Relaxed crystal structures

TaMn6Pd (Amm2), relaxed in r2SCAN:
{"group": "Amm2", "cell": {"a": 4.402, "b": 6.13, "c": 8.807}, "sites": [["Ta", "2a", 0, 0, 0], ["Mn", "2a", 0, 0, 0.4825], ["Mn", "2b", 0.5, 0, 0.7519], ["Mn", "4d", 0, 0.2365, 0.7434], ["Mn", "4e", 0.5, 0.2474, 0.499], ["Pd", "2b", 0.5, 0, 0.249]]}

MnPd2 (P-3m1), relaxed in r2SCAN:
{"group": "P-3m1", "cell": {"a": 2.824, "c": 6.476}, "sites": [["Mn", "1a", 0, 0, 0], ["Pd", "2d", "1/3", "2/3", 0.3198]]}
